Relaxed surfaces of BaPdRhSnIn (P4/nmm)

Miller indices refer to the conventional cell with roughly a = 4.7 Å, c = 10.7 Å. A slab's termination, or an adsorbate's site, needn't be the most stable one. Unless it was free, the lattice is the bulk crystal's, which may come from another functional.

A (112) slab with O added as an adsorbate (6 Ba, 6 In, 1 O, 6 Pd, 6 Rh and 6 Sn atoms), relaxed in RPBE with the first 18 atoms held:
31
Lattice="6.9284 0 0 0 12.6849 0 0 0 23.1642" pbc="T T F"
In 0 10.631 6.807
Rh 0 4.368 7.268
Pd 1.983 8.799 7.37
Pd 4.945 8.799 7.37
Ba 3.464 11.9 7.375
Sn 1.657 2.369 7.532
Sn 5.271 2.369 7.532
Ba 3.464 5.677 7.465
In 0 6.983 8.083
Rh 0 0.337 8.191
Rh 3.464 2.641 9.552
In 3.464 9.073 9.611
Sn 1.732 0.666 10.332
Sn 5.196 0.666 10.332
Pd 1.732 7.009 10.332
Pd 5.196 7.009 10.332
Ba 0 10.09 10.274
Ba 0 3.927 10.391
Rh 3.464 11.405 10.995
In 3.464 4.918 11.097
Rh 0 0.665 12.461
In 0 7.285 12.515
Pd 1.541 5.106 13.032
Pd 5.387 5.106 13.032
Sn 1.861 11.538 13.157
Sn 5.068 11.538 13.157
Ba 3.464 8.051 13.3
Rh 0 9.786 13.381
Ba 3.464 2.065 13.489
In 0 2.958 13.8
O 3.464 12.363 14.322

A (112) slab with O added as an adsorbate (6 Ba, 6 In, 1 O, 6 Pd, 6 Rh and 6 Sn atoms), relaxed in RPBE with the first 18 atoms held:
31
Lattice="6.9284 0 0 0 12.6849 0 0 0 23.1642" pbc="T T F"
In 0 10.631 6.807
Rh 0 4.368 7.268
Pd 1.983 8.799 7.37
Pd 4.945 8.799 7.37
Ba 3.464 11.9 7.375
Sn 1.657 2.369 7.532
Sn 5.271 2.369 7.532
Ba 3.464 5.677 7.465
In 0 6.983 8.083
Rh 0 0.337 8.191
Rh 3.464 2.641 9.552
In 3.464 9.073 9.611
Sn 1.732 0.666 10.332
Sn 5.196 0.666 10.332
Pd 1.732 7.009 10.332
Pd 5.196 7.009 10.332
Ba 0 10.09 10.274
Ba 0 3.927 10.391
In 3.457 4.942 10.888
Rh 3.525 11.398 11.107
Rh 0.012 1.044 12.395
In 0.03 7.33 12.522
O 6.212 2.816 13.135
Pd 2.072 5.606 13.102
Pd 4.829 5.763 13.08
Sn 1.672 11.734 13.06
Sn 5.352 11.689 13.096
Ba 3.805 2.354 13.349
Ba 3.469 8.585 13.298
Rh 0.064 9.758 13.639
In 6.894 4.494 14.364

A (112) slab with O added as an adsorbate (6 Ba, 6 In, 1 O, 6 Pd, 6 Rh and 6 Sn atoms), relaxed in RPBE with the first 18 atoms held:
31
Lattice="6.9284 0 0 0 12.6849 0 0 0 23.1642" pbc="T T F"
In 0 10.631 6.807
Rh 0 4.368 7.268
Pd 1.983 8.799 7.37
Pd 4.945 8.799 7.37
Ba 3.464 11.9 7.375
Sn 1.657 2.369 7.532
Sn 5.271 2.369 7.532
Ba 3.464 5.677 7.465
In 0 6.983 8.083
Rh 0 0.337 8.191
Rh 3.464 2.641 9.552
In 3.464 9.073 9.611
Sn 1.732 0.666 10.332
Sn 5.196 0.666 10.332
Pd 1.732 7.009 10.332
Pd 5.196 7.009 10.332
Ba 0 10.09 10.274
Ba 0 3.927 10.391
In 3.475 4.932 11.001
Rh 3.466 11.389 10.992
Rh 6.909 0.708 12.465
In 0.019 7.374 12.5
Pd 5.379 5.222 12.911
Pd 1.667 5.318 12.958
Sn 1.809 11.565 13.118
Sn 5.07 11.559 13.13
Ba 3.471 8.111 13.262
Ba 3.324 2.225 13.51
Rh 6.902 9.807 13.541
In 6.751 3.043 13.923
O 1.737 3.771 14.411

A (112) slab with CO added as an adsorbate (6 Ba, 1 C, 6 In, 1 O, 6 Pd, 6 Rh and 6 Sn atoms), relaxed in RPBE with the first 18 atoms held:
32
Lattice="6.9284 0 0 0 12.6849 0 0 0 23.1642" pbc="T T F"
In 0 10.631 6.807
Rh 0 4.368 7.268
Pd 1.983 8.799 7.37
Pd 4.945 8.799 7.37
Ba 3.464 11.9 7.375
Sn 1.657 2.369 7.532
Sn 5.271 2.369 7.532
Ba 3.464 5.677 7.465
In 0 6.983 8.083
Rh 0 0.337 8.191
Rh 3.464 2.641 9.552
In 3.464 9.073 9.611
Sn 1.732 0.666 10.332
Sn 5.196 0.666 10.332
Pd 1.732 7.009 10.332
Pd 5.196 7.009 10.332
Ba 0 10.09 10.274
Ba 0 3.927 10.391
In 3.464 4.946 10.972
Rh 3.465 11.378 11.19
Rh 0 1.005 12.459
In 0 7.007 12.589
Sn 1.564 11.566 13.13
Sn 5.366 11.566 13.129
Pd 2.018 5.211 13.238
Pd 4.91 5.211 13.238
Ba 3.464 2.055 13.296
Ba 3.464 8.363 13.384
In 0 3.415 13.804
Rh 0 9.456 13.856
C 6.909 8.558 15.482
O 6.893 8.105 16.563

A (112) slab (6 Ba, 6 In, 6 Pd, 6 Rh and 6 Sn atoms), relaxed in RPBE with the first 18 atoms held:
30
Lattice="6.9284 0 0 0 12.6849 0 0 0 23.1642" pbc="T T F"
In 0 10.631 6.807
Rh 0 4.368 7.268
Pd 1.983 8.799 7.37
Pd 4.945 8.799 7.37
Ba 3.464 11.9 7.375
Sn 1.657 2.369 7.532
Sn 5.271 2.369 7.532
Ba 3.464 5.677 7.465
In 0 6.983 8.083
Rh 0 0.337 8.191
Rh 3.464 2.641 9.552
In 3.464 9.073 9.611
Sn 1.732 0.666 10.332
Sn 5.196 0.666 10.332
Pd 1.732 7.009 10.332
Pd 5.196 7.009 10.332
Ba 0 10.09 10.274
Ba 0 3.927 10.391
In 3.464 4.95 10.964
Rh 3.465 11.386 11.126
Rh 0 1.02 12.477
In 0 7.059 12.587
Sn 1.655 11.671 13.131
Sn 5.275 11.672 13.129
Pd 1.999 5.251 13.218
Pd 4.93 5.251 13.218
Ba 3.464 8.367 13.215
Ba 3.464 2.144 13.27
Rh 0 9.673 13.398
In 0 3.44 13.824
